Relaxed structures from a DFT study of these cases:
- tricarbonyl(trimethylenemethane)ruthenium adsorbed on a full inhibitor layer of 2,2,6,6-tetramethyl-3,5-heptanedione (enol) (bound by Hthd → C11H19O2* + ½ H2; 1.3 per nm²) on bare Cu(111)
- the reaction Ru(tmm)(CO)3 → Ru(tmm)(CO)2* + CO* (Ru(tmm)(CO)3 = tricarbonyl(trimethylenemethane)ruthenium) at a full inhibitor layer of 2,2,6,6-tetramethyl-3,5-heptanedione (enol) (bound by Hthd → C11H19O2* + ½ H2; 1.3 per nm²) on bare Cu(111)
- the reaction Ru(tmm)(CO)3 → Ru(CO)3* + tmm* (Ru(tmm)(CO)3 = tricarbonyl(trimethylenemethane)ruthenium) at a full inhibitor layer of 2,2,6,6-tetramethyl-3,5-heptanedione (enol) (bound by Hthd → C11H19O2* + ½ H2; 1.3 per nm²) on bare Cu(111)
- the reaction [C11H19O2]* + Ru(tmm)(CO)3 → [C11H19O2]Ru(tmm)(CO)2* + CO (Ru(tmm)(CO)3 = tricarbonyl(trimethylenemethane)ruthenium) at a full inhibitor layer of 2,2,6,6-tetramethyl-3,5-heptanedione (enol) (bound by Hthd → C11H19O2* + ½ H2; 1.3 per nm²) on bare Cu(111)
- tricarbonyl(trimethylenemethane)ruthenium adsorbed on a full inhibitor layer of 2,2,6,6-tetramethyl-3,5-heptanedione (enol) (bound by Hthd → C11H19O2* + ½ H2; 1.3 per nm²), less one molecule per cell, on bare Cu(111)
- the reaction Ru(tmm)(CO)3 → Ru(tmm)(CO)2* + CO* (Ru(tmm)(CO)3 = tricarbonyl(trimethylenemethane)ruthenium) at a full inhibitor layer of 2,2,6,6-tetramethyl-3,5-heptanedione (enol) (bound by Hthd → C11H19O2* + ½ H2; 1.3 per nm²), less one molecule per cell, on bare Cu(111)

They can include metastable forms and reference structures, such as a clean host or a free molecule. Learned potentials proposed many of the starting structures, and made any amorphous part.

A slab (C29Cu108H44O7Ru), relaxed in r2SCAN+rVV10 with the first 54 atoms held:
189
Lattice="13.0813 0 0 -6.5407 11.3288 0 0 0 30" pbc="T T F"
Cu 2.907 0 6
Cu 7.267 0 6
Cu 11.628 0 6
Cu 0.727 1.259 6
Cu 5.087 1.259 6
Cu 9.448 1.259 6
Cu -1.454 2.518 6
Cu 2.907 2.518 6
Cu 7.267 2.518 6
Cu 0.727 3.776 6
Cu 5.087 3.776 6
Cu 9.448 3.776 6
Cu -1.454 5.035 6
Cu 2.907 5.035 6
Cu 7.267 5.035 6
Cu -3.634 6.294 6
Cu 0.727 6.294 6
Cu 5.087 6.294 6
Cu -1.454 7.553 6
Cu 2.907 7.553 6
Cu 7.267 7.553 6
Cu -3.634 8.811 6
Cu 0.727 8.811 6
Cu 5.087 8.811 6
Cu -5.814 10.07 6
Cu -1.453 10.07 6
Cu 2.907 10.07 6
Cu 1.454 0 8.056
Cu 5.814 0 8.056
Cu 10.174 0 8.056
Cu -0.727 1.259 8.056
Cu 3.634 1.259 8.056
Cu 7.994 1.259 8.056
Cu 1.454 2.518 8.056
Cu 5.814 2.518 8.056
Cu 10.174 2.518 8.056
Cu -0.727 3.776 8.056
Cu 3.634 3.776 8.056
Cu 7.994 3.776 8.056
Cu -2.907 5.035 8.056
Cu 1.454 5.035 8.056
Cu 5.814 5.035 8.056
Cu -0.727 6.294 8.056
Cu 3.634 6.294 8.056
Cu 7.994 6.294 8.056
Cu -2.907 7.553 8.056
Cu 1.454 7.553 8.056
Cu 5.814 7.553 8.056
Cu -5.087 8.811 8.056
Cu -0.727 8.811 8.056
Cu 3.634 8.811 8.056
Cu -2.907 10.07 8.056
Cu 1.454 10.07 8.056
Cu 5.814 10.07 8.056
Cu 2.184 1.232 10.072
Cu 6.536 1.239 10.091
Cu 10.9 1.235 10.086
Cu -0.014 2.49 10.082
Cu 4.373 2.522 10.108
Cu 8.708 2.528 10.084
Cu 2.173 3.748 10.073
Cu 6.527 3.798 10.133
Cu 10.874 3.756 10.108
Cu -0.01 5.004 10.06
Cu 4.36 5.019 10.099
Cu 8.691 5.023 10.137
Cu -2.196 6.272 10.072
Cu 2.181 6.277 10.069
Cu 6.557 6.274 10.111
Cu 0.009 7.549 10.076
Cu -4.344 7.56 10.1
Cu 4.369 7.56 10.098
Cu -2.168 8.818 10.097
Cu 2.179 8.797 10.089
Cu 6.53 8.827 10.135
Cu -4.387 10.05 10.136
Cu -2.176 11.292 10.105
Cu 2.151 11.305 10.099
Cu 6.523 11.297 10.14
Cu -0.031 10.061 10.168
Cu 4.332 10.073 10.151
Cu 9.419 1.264 12.045
Cu 2.933 0.01 12.111
Cu 5.066 1.243 12.109
Cu 0.777 1.258 12.076
Cu -1.449 2.527 12.116
Cu 2.9 2.487 12.115
Cu 7.256 2.511 12.06
Cu 0.733 3.75 12.102
Cu -1.435 5.006 12.098
Cu 2.893 4.984 12.081
Cu 0.712 6.21 12.062
Cu -3.604 6.301 12.105
Cu 5.095 6.298 12.075
Cu -1.424 7.48 12.057
Cu 2.919 7.471 12.088
Cu 7.299 7.566 12.086
Cu 0.725 8.734 12.136
Cu 7.22 0.042 12.217
Cu 11.552 0.017 12.168
Cu 5.043 3.73 12.209
Cu 9.471 3.751 12.181
Cu -3.562 8.793 12.155
Cu 5.065 8.796 12.161
Cu 2.817 10.05 12.177
Cu 7.271 5.046 12.283
Cu -5.775 10.089 12.296
Cu -1.436 10.016 12.389
C 1.846 8.549 13.835
O 8.683 4.783 13.944
O 11.918 0.925 14.008
O 5.882 4.437 13.951
H -3.202 8.561 14.146
C -2.6 9.481 14.079
O 4.81 9.519 14.108
C 7.662 0.545 14.205
O 2.435 7.593 14.25
H -1.931 4.975 14.429
H -3.228 10.329 14.358
H 1.004 3.175 14.481
H 3.388 3.914 14.474
H 5.109 6.916 14.537
H -0.67 7.433 14.499
H 7.747 7.361 14.459
Ru 0.663 9.992 14.516
C 6.931 10.535 14.484
C -0.125 0.54 14.615
O 7.927 1.616 14.603
C 5.947 9.495 14.649
H -0.708 3.128 14.9
H 4.866 1.994 14.952
C -1.472 9.386 15.018
H -5.243 10.355 15.04
H 2.535 1.331 15.114
C 6.058 4.326 15.209
C 8.52 4.682 15.211
H -2.505 6.466 15.175
C -0.591 8.276 15.179
C 0.29 2.924 15.274
H 10.314 2.7 15.381
C -2.195 5.44 15.384
H 3.491 5.41 15.403
C 3.55 4.324 15.476
C 7.629 7.793 15.462
H 4.911 0.102 15.621
C 5.175 7.32 15.553
H -4.66 8.525 15.62
C 0.447 1.464 15.692
C 6.242 8.39 15.66
C 7.291 4.494 15.831
H 4.196 7.714 15.816
C -1.091 10.514 15.797
C 1.912 1.198 16.003
C 5.013 2.334 15.983
H -1.298 5.471 16.005
H 0.488 3.584 16.122
C 4.88 3.858 16.061
H 2.731 3.984 16.107
C 9.767 4.695 16.094
C 1.738 9.984 16.052
H 5.431 6.51 16.229
H 7.76 6.991 16.184
H -0.264 8.022 16.182
H 6.006 2.019 16.306
C 10.134 3.225 16.322
H 2.089 0.203 16.417
H 4.275 1.857 16.625
H 11.635 1.122 16.754
H 2.236 1.918 16.756
H -0.758 10.361 16.817
H 9.335 2.702 16.851
H 11.038 3.184 16.927
H 7.304 4.414 16.904
C -0.38 1.177 16.965
O 2.451 10.002 16.953
C 6.18 8.982 17.079
H 5.249 9.527 17.246
H 7.025 9.645 17.268
H -0.073 0.238 17.417
H 9.292 6.403 17.386
C 4.951 4.248 17.544
C 9.566 5.35 17.468
H -0.208 1.973 17.693
H 4.987 5.327 17.7
H 6.231 8.162 17.8
H 4.05 3.876 18.037
H -2.57 5.297 18.013
H 5.802 3.794 18.052
H 8.818 4.842 18.078

A slab (C29Cu108H44O7Ru), relaxed in r2SCAN+rVV10 with the first 54 atoms held:
189
Lattice="13.0813 0 0 -6.5407 11.3288 0 0 0 30" pbc="T T F"
Cu 2.907 0 6
Cu 7.267 0 6
Cu 11.628 0 6
Cu 0.727 1.259 6
Cu 5.087 1.259 6
Cu 9.448 1.259 6
Cu -1.454 2.518 6
Cu 2.907 2.518 6
Cu 7.267 2.518 6
Cu 0.727 3.776 6
Cu 5.087 3.776 6
Cu 9.448 3.776 6
Cu -1.454 5.035 6
Cu 2.907 5.035 6
Cu 7.267 5.035 6
Cu -3.634 6.294 6
Cu 0.727 6.294 6
Cu 5.087 6.294 6
Cu -1.454 7.553 6
Cu 2.907 7.553 6
Cu 7.267 7.553 6
Cu -3.634 8.811 6
Cu 0.727 8.811 6
Cu 5.087 8.811 6
Cu -5.814 10.07 6
Cu -1.453 10.07 6
Cu 2.907 10.07 6
Cu 1.454 0 8.056
Cu 5.814 0 8.056
Cu 10.174 0 8.056
Cu -0.727 1.259 8.056
Cu 3.634 1.259 8.056
Cu 7.994 1.259 8.056
Cu 1.454 2.518 8.056
Cu 5.814 2.518 8.056
Cu 10.174 2.518 8.056
Cu -0.727 3.776 8.056
Cu 3.634 3.776 8.056
Cu 7.994 3.776 8.056
Cu -2.907 5.035 8.056
Cu 1.454 5.035 8.056
Cu 5.814 5.035 8.056
Cu -0.727 6.294 8.056
Cu 3.634 6.294 8.056
Cu 7.994 6.294 8.056
Cu -2.907 7.553 8.056
Cu 1.454 7.553 8.056
Cu 5.814 7.553 8.056
Cu -5.087 8.811 8.056
Cu -0.727 8.811 8.056
Cu 3.634 8.811 8.056
Cu -2.907 10.07 8.056
Cu 1.454 10.07 8.056
Cu 5.814 10.07 8.056
Cu -0.003 0.006 10.11
Cu 6.54 1.229 10.099
Cu 10.898 1.241 10.087
Cu 0.008 2.487 10.108
Cu 4.329 2.495 10.117
Cu 8.707 2.505 10.069
Cu 2.182 3.742 10.109
Cu 6.534 3.776 10.096
Cu 10.899 3.778 10.088
Cu -0.025 5.018 10.09
Cu 4.354 5.015 10.08
Cu 8.71 5.044 10.115
Cu -2.2 6.281 10.12
Cu 2.176 6.271 10.073
Cu 6.539 6.28 10.095
Cu -4.352 7.54 10.144
Cu 4.349 7.539 10.07
Cu 0.01 7.553 10.092
Cu -2.178 8.814 10.095
Cu 2.155 8.798 10.1
Cu 6.543 8.788 10.086
Cu -4.372 10.066 10.073
Cu 4.358 10.073 10.087
Cu -2.176 11.303 10.102
Cu 2.143 11.315 10.099
Cu 2.169 1.244 10.178
Cu -0.02 10.056 10.185
Cu 5.105 1.272 12.098
Cu 9.447 1.255 12.087
Cu 7.257 2.521 12.096
Cu 11.607 2.507 12.084
Cu 9.434 3.724 12.066
Cu 0.724 3.768 12.098
Cu 5.076 3.763 12.122
Cu 2.907 5.012 12.11
Cu 0.747 6.25 12.076
Cu 5.048 6.27 12.085
Cu 2.913 7.516 12.093
Cu -1.405 7.554 12.063
Cu 7.218 7.574 12.138
Cu -3.613 8.819 12.122
Cu 5.06 8.782 12.078
Cu 7.227 10.033 12.064
Cu 2.908 10.054 12.078
Cu -3.594 11.291 12.121
Cu 0.712 1.257 12.233
Cu -1.417 4.997 12.168
Cu 7.231 4.984 12.157
Cu -3.626 6.291 12.205
Cu 5.045 11.315 12.152
Cu 7.273 0.021 12.274
Cu 2.913 2.517 12.282
Cu 0.742 8.763 12.26
Cu -1.441 10.058 12.307
O 7.874 6.246 13.808
O -0.006 0.318 13.949
O -2.413 5.75 13.861
C -3.207 10.043 13.869
H -3.831 9.151 14.083
H -3.849 10.914 14.091
O 2.362 2.02 14.218
C 7.772 0.359 14.297
H 5.226 6.103 14.332
C 1.428 8.54 14.267
H -0.941 3.561 14.352
H 5.061 9.531 14.399
Ru 0.209 10.035 14.59
H 4.017 10.931 14.649
H 0.007 5.873 14.656
O 2.165 7.714 14.653
H 4.773 0.846 14.814
O 8.309 1.292 14.756
H 6.3 3.985 14.831
C -2.1 10.05 14.835
H 3.833 3.997 14.94
H -1.83 7.924 14.891
H 5.834 7.622 14.987
H 2.201 4.607 15.099
C -2.638 5.585 15.109
C 7.999 6.055 15.071
C 0.125 0.314 15.223
C 4.612 10.171 15.165
H 10.755 3.028 15.319
C 5.562 6.601 15.251
C -1.508 11.25 15.324
C 2.031 1.947 15.434
C -1.36 3.54 15.366
C -1.538 8.852 15.366
C 3.043 4.202 15.663
C -0.231 5.771 15.719
C 9.22 5.863 15.715
H 3.939 9.554 15.765
C 1.098 1.019 15.932
C 6.483 4.335 15.853
C -1.514 4.963 15.926
C 6.732 5.854 15.889
H 4.704 6.64 15.922
H -0.689 2.946 15.985
H -0.316 6.769 16.149
H 7.058 9.14 16.059
C 5.667 10.815 16.054
H 0.607 5.278 16.205
H 7.339 3.788 16.254
C 0.892 10.033 16.342
H 5.196 0.015 16.389
H 4.711 2.189 16.39
C 2.658 2.942 16.436
H 3.392 4.972 16.353
H -1.387 8.787 16.439
H 5.61 4.11 16.458
H 10.851 1.1 16.605
H 9.17 5.722 16.779
C 6.469 9.722 16.773
H 1.013 0.967 17.007
C 11.475 0.35 17.093
C 3.898 2.325 17.096
H 0.699 3.517 17.239
H 5.785 9.042 17.286
C -1.825 4.886 17.423
C 6.896 6.272 17.358
O 1.366 10.024 17.387
H 3.656 1.359 17.546
H 7.327 7.268 17.459
H 7.155 10.142 17.51
C 1.701 3.288 17.587
H 10.412 4.226 17.63
H 4.278 11.038 17.687
H 12.158 0.858 17.774
H -2.039 5.873 17.84
H 5.915 6.274 17.837
H 4.247 2.988 17.894
H 7.521 5.57 17.912
H -0.959 4.489 17.953
H 2.085 4.16 18.123
H 1.626 2.472 18.308

A slab (C22Cu108H38O4), relaxed in r2SCAN+rVV10 with the first 54 atoms held:
172
Lattice="13.0813 0 0 -6.5407 11.3288 0 0 0 25" pbc="T T F"
Cu 2.907 0 6
Cu 7.267 0 6
Cu 11.628 0 6
Cu 0.727 1.259 6
Cu 5.087 1.259 6
Cu 9.448 1.259 6
Cu -1.454 2.518 6
Cu 2.907 2.518 6
Cu 7.267 2.518 6
Cu 0.727 3.776 6
Cu 5.087 3.776 6
Cu 9.448 3.776 6
Cu -1.454 5.035 6
Cu 2.907 5.035 6
Cu 7.267 5.035 6
Cu -3.634 6.294 6
Cu 0.727 6.294 6
Cu 5.087 6.294 6
Cu -1.454 7.553 6
Cu 2.907 7.553 6
Cu 7.267 7.553 6
Cu -3.634 8.811 6
Cu 0.727 8.811 6
Cu 5.087 8.811 6
Cu -5.814 10.07 6
Cu -1.453 10.07 6
Cu 2.907 10.07 6
Cu 1.454 0 8.056
Cu 5.814 0 8.056
Cu 10.174 0 8.056
Cu -0.727 1.259 8.056
Cu 3.634 1.259 8.056
Cu 7.994 1.259 8.056
Cu 1.454 2.518 8.056
Cu 5.814 2.518 8.056
Cu 10.174 2.518 8.056
Cu -0.727 3.776 8.056
Cu 3.634 3.776 8.056
Cu 7.994 3.776 8.056
Cu -2.907 5.035 8.056
Cu 1.454 5.035 8.056
Cu 5.814 5.035 8.056
Cu -0.727 6.294 8.056
Cu 3.634 6.294 8.056
Cu 7.994 6.294 8.056
Cu -2.907 7.553 8.056
Cu 1.454 7.553 8.056
Cu 5.814 7.553 8.056
Cu -5.087 8.811 8.056
Cu -0.727 8.811 8.056
Cu 3.634 8.811 8.056
Cu -2.907 10.07 8.056
Cu 1.454 10.07 8.056
Cu 5.814 10.07 8.056
Cu 13.073 0.007 10.144
Cu 6.533 1.246 10.085
Cu 10.892 1.236 10.103
Cu 2.154 1.25 10.146
Cu -0.001 2.486 10.116
Cu 4.335 2.498 10.113
Cu 8.708 2.503 10.077
Cu 2.181 3.752 10.104
Cu 6.547 3.771 10.111
Cu 10.896 3.776 10.096
Cu -0.02 5.027 10.094
Cu 4.357 5.017 10.083
Cu 8.715 5.037 10.133
Cu -2.202 6.285 10.14
Cu 2.177 6.278 10.076
Cu 6.539 6.275 10.108
Cu -0.017 7.539 10.096
Cu 4.349 7.538 10.079
Cu 8.722 7.525 10.122
Cu -2.183 8.794 10.1
Cu 2.173 8.793 10.082
Cu 6.531 8.795 10.084
Cu -4.372 10.061 10.075
Cu -0.007 10.06 10.089
Cu 4.36 10.073 10.109
Cu -2.187 11.317 10.085
Cu 2.166 11.312 10.087
Cu 5.101 1.225 12.118
Cu 9.406 1.228 12.117
Cu 7.253 2.476 12.139
Cu 11.591 2.513 12.098
Cu 9.431 3.7 12.096
Cu 0.715 3.791 12.092
Cu 5.083 3.756 12.12
Cu 2.906 5.033 12.116
Cu 0.755 6.286 12.094
Cu 5.052 6.276 12.107
Cu 2.898 7.538 12.126
Cu 7.229 7.569 12.122
Cu -3.634 8.819 12.115
Cu 0.73 8.804 12.125
Cu 5.067 8.773 12.109
Cu 2.873 10.037 12.114
Cu 7.279 10.014 12.101
Cu -1.443 10.062 12.14
Cu -3.61 11.268 12.102
Cu 0.716 11.304 12.137
Cu 2.948 2.517 12.201
Cu -1.437 4.982 12.167
Cu 7.225 4.973 12.187
Cu -3.632 6.288 12.223
Cu -1.432 7.589 12.152
Cu 5.029 11.273 12.188
Cu 0.711 1.224 12.254
O -2.084 6.168 13.819
O 12.467 0.59 13.941
O 1.871 1.914 13.885
O 8.143 6.01 13.861
H 5.62 5.921 14.427
H 0.376 6.657 14.352
H 4.425 1.442 14.534
H 3.547 3.799 14.485
H 3.499 11.162 14.63
H -0.266 4.262 14.708
H 4.477 9.693 14.672
H 6.728 3.83 15.141
C 8.34 6.016 15.124
C -2.234 6.113 15.093
H 6.039 7.481 15.137
C 12.684 0.554 15.191
C 1.803 1.757 15.156
C 4.042 10.482 15.293
C 5.879 6.424 15.365
C 0.135 6.876 15.398
C 3.279 3.727 15.543
H -0.165 7.927 15.452
C 4.206 1.397 15.606
H 2.414 4.372 15.709
C -0.528 4.479 15.749
C -3.479 6.117 15.723
C 0.738 1.123 15.794
H 4.028 0.352 15.87
C -0.959 5.946 15.924
C 2.997 2.278 15.959
C 7.114 5.797 16.014
H 5.017 6.342 16.031
H 1.051 6.745 15.978
H 3.315 10.02 15.966
H 5.093 1.746 16.14
H -1.324 3.795 16.05
H 4.115 4.116 16.122
C 6.943 4.27 16.119
C 5.105 11.212 16.105
H 10.451 1.692 16.285
H 0.346 4.275 16.371
H 6.369 9.475 16.444
H 7.847 3.803 16.518
H 6.115 4.038 16.793
H -3.468 6.113 16.798
H 0.789 1.05 16.867
C 10.964 0.982 16.938
C 5.799 10.199 17.029
C -1.167 6.223 17.415
C 7.287 6.384 17.42
H 7.57 7.438 17.384
C 2.779 2.234 17.472
H 10.22 0.53 17.599
H 11.681 1.531 17.551
H -1.572 7.223 17.587
H 5.045 9.654 17.602
H 6.479 10.675 17.737
H 2.657 1.213 17.838
H 1.907 2.82 17.775
H -1.829 5.492 17.882
H -0.202 6.16 17.923
H 3.655 2.657 17.968
H 8.033 5.845 18.007
H 6.338 6.306 17.955

A slab (C29Cu108H44O7Ru), relaxed in r2SCAN+rVV10 with the first 54 atoms held:
189
Lattice="13.0813 0 0 -6.5407 11.3288 0 0 0 30" pbc="T T F"
Cu 2.907 0 6
Cu 7.267 0 6
Cu 11.628 0 6
Cu 0.727 1.259 6
Cu 5.087 1.259 6
Cu 9.448 1.259 6
Cu -1.454 2.518 6
Cu 2.907 2.518 6
Cu 7.267 2.518 6
Cu 0.727 3.776 6
Cu 5.087 3.776 6
Cu 9.448 3.776 6
Cu -1.454 5.035 6
Cu 2.907 5.035 6
Cu 7.267 5.035 6
Cu -3.634 6.294 6
Cu 0.727 6.294 6
Cu 5.087 6.294 6
Cu -1.454 7.553 6
Cu 2.907 7.553 6
Cu 7.267 7.553 6
Cu -3.634 8.811 6
Cu 0.727 8.811 6
Cu 5.087 8.811 6
Cu -5.814 10.07 6
Cu -1.453 10.07 6
Cu 2.907 10.07 6
Cu 1.454 0 8.056
Cu 5.814 0 8.056
Cu 10.174 0 8.056
Cu -0.727 1.259 8.056
Cu 3.634 1.259 8.056
Cu 7.994 1.259 8.056
Cu 1.454 2.518 8.056
Cu 5.814 2.518 8.056
Cu 10.174 2.518 8.056
Cu -0.727 3.776 8.056
Cu 3.634 3.776 8.056
Cu 7.994 3.776 8.056
Cu -2.907 5.035 8.056
Cu 1.454 5.035 8.056
Cu 5.814 5.035 8.056
Cu -0.727 6.294 8.056
Cu 3.634 6.294 8.056
Cu 7.994 6.294 8.056
Cu -2.907 7.553 8.056
Cu 1.454 7.553 8.056
Cu 5.814 7.553 8.056
Cu -5.087 8.811 8.056
Cu -0.727 8.811 8.056
Cu 3.634 8.811 8.056
Cu -2.907 10.07 8.056
Cu 1.454 10.07 8.056
Cu 5.814 10.07 8.056
Cu 2.175 1.249 10.094
Cu 10.901 1.234 10.093
Cu 6.55 1.262 10.093
Cu 0.003 2.534 10.099
Cu 4.351 2.516 10.072
Cu 8.718 2.521 10.135
Cu 2.162 3.785 10.119
Cu 6.545 3.754 10.095
Cu 10.868 3.765 10.11
Cu 0.008 5.032 10.123
Cu 4.323 5.029 10.108
Cu 8.729 5.013 10.133
Cu -2.189 6.291 10.118
Cu 2.158 6.269 10.134
Cu 6.533 6.279 10.067
Cu 0.008 7.518 10.105
Cu 8.723 7.519 10.097
Cu 4.359 7.558 10.098
Cu -2.172 8.795 10.075
Cu 2.158 8.788 10.095
Cu 6.541 8.82 10.124
Cu 0.002 10.045 10.08
Cu 4.365 10.05 10.097
Cu -4.381 10.072 10.114
Cu -2.202 11.326 10.083
Cu 2.176 11.324 10.077
Cu 6.537 11.306 10.106
Cu 11.601 0.007 12.129
Cu 9.448 1.201 12.111
Cu 0.714 1.279 12.064
Cu 5.099 1.261 12.095
Cu 2.923 2.525 12.074
Cu 11.598 2.492 12.088
Cu 5.081 3.761 12.09
Cu -1.462 4.997 12.077
Cu 7.215 5.034 12.079
Cu 5.093 6.295 12.093
Cu -1.452 7.541 12.126
Cu 2.91 7.546 12.104
Cu 7.258 7.519 12.084
Cu -3.615 8.784 12.059
Cu 2.867 10.048 12.083
Cu -1.464 10.095 12.061
Cu 0.713 11.304 12.086
Cu 2.969 0.013 12.164
Cu 7.231 2.5 12.189
Cu 9.425 6.299 12.202
Cu 0.712 8.793 12.16
Cu 5.05 8.763 12.178
Cu -5.786 10.031 12.192
Cu 0.696 3.768 12.262
Cu 9.438 3.754 12.272
Cu 2.913 5.061 12.274
Cu 0.7 6.311 12.295
O 5.831 9.966 13.797
O -4.735 11.111 13.828
O 8.527 2.685 13.95
C -0.252 7.785 13.902
O 9.415 5.418 14.062
H -1.343 7.883 14.075
H 0.168 8.784 14.126
C 0.507 3.239 14.251
C 3.431 4.765 14.29
H 3.288 9.583 14.323
H 3.92 1.317 14.37
H 8.078 0.254 14.568
Ru 1.49 4.921 14.586
H 7.592 7.403 14.624
H -3.812 7.946 14.577
H 6.459 0.932 14.658
O -0.11 2.361 14.72
O 4.509 4.676 14.738
H 4.744 7.66 14.682
H -1.359 5.426 14.84
H -2.344 10.245 14.793
C 0.279 6.835 14.89
H 2.235 7.711 14.97
C 5.934 10.085 15.076
C -4.88 11.108 15.096
H 2.637 2.236 15.151
C 8.482 2.863 15.216
C 8.455 7.664 15.249
H 3.539 11.101 15.172
C 7.321 0.628 15.259
C 3.423 1.505 15.328
C 9.099 5.268 15.28
C 3.49 10.021 15.309
C -0.441 5.694 15.355
C 1.588 6.978 15.438
C 4.858 7.957 15.73
C -6.063 10.682 15.712
H -4.896 8.531 15.848
C -2.596 10.458 15.838
C 2.864 0.217 15.929
C 8.897 4.018 15.874
C 4.795 9.481 15.891
H 0.468 11.131 15.903
H 4.152 1.946 16.004
H 2.646 9.789 15.961
C 7.828 1.792 16.104
H 5.965 2.925 16.13
H 5.807 7.572 16.092
C 8.848 6.508 16.155
C 1.845 4.333 16.334
H -2.168 7.213 16.3
H 4.062 7.484 16.308
H -2.911 9.535 16.319
H -1.693 10.815 16.336
H -0.439 5.472 16.415
H 1.727 6.863 16.508
H 9.798 1.044 16.703
H 6.845 5.799 16.698
C 6.625 2.415 16.833
H -6.099 10.739 16.784
H 8.753 4.02 16.941
C -2.973 6.872 16.95
C 8.849 1.325 17.155
C 7.72 6.25 17.169
H 6.058 1.627 17.338
C 2.516 0.457 17.399
O 2.086 3.992 17.403
C 4.869 9.82 17.381
H 1.723 1.199 17.51
H -2.613 6.019 17.53
H 6.936 3.138 17.588
H 7.424 7.2 17.621
H 4.887 10.897 17.558
H 8.455 0.46 17.695
H -3.211 7.677 17.651
H 3.399 0.836 17.918
H 9.051 2.112 17.883
H 3.988 9.413 17.882
H 5.748 9.376 17.853
H -4.332 10.866 17.902
H 8.042 5.597 17.981
